Relaxed surfaces of Ni3As7Zr6Na (P-6m2)

Miller indices refer to the conventional cell with roughly a = 3.9 Å, c = 24.1 Å. A slab's termination, or an adsorbate's site, needn't be the most stable one. Unless it was free, the lattice is the bulk crystal's, which may come from another functional.

A (0001) slab (7 As, 1 Na, 3 Ni and 6 Zr atoms), relaxed in r2SCAN with the first 10 atoms held:
17
Lattice="3.9347 0 0 -1.9673 3.4075 0 0 0 36.6198" pbc="T T F"
As 1.967 1.136 12.709
Ni 0 0 12.99
Zr 0 2.272 14.557
As 0 0 16.039
Zr 1.967 1.136 17.514
Ni 0 0 19.309
As 0 2.272 19.309
Zr 1.967 1.136 21.103
As 0 0 22.578
Zr 0 2.272 24.061
Na 1.967 1.136 7.83
As 0 0 9.475
Zr 0 2.272 10.956
As 1.967 1.136 25.753
Ni 0 0 26.171
Zr 0 2.272 27.676
As 0 0 28.926
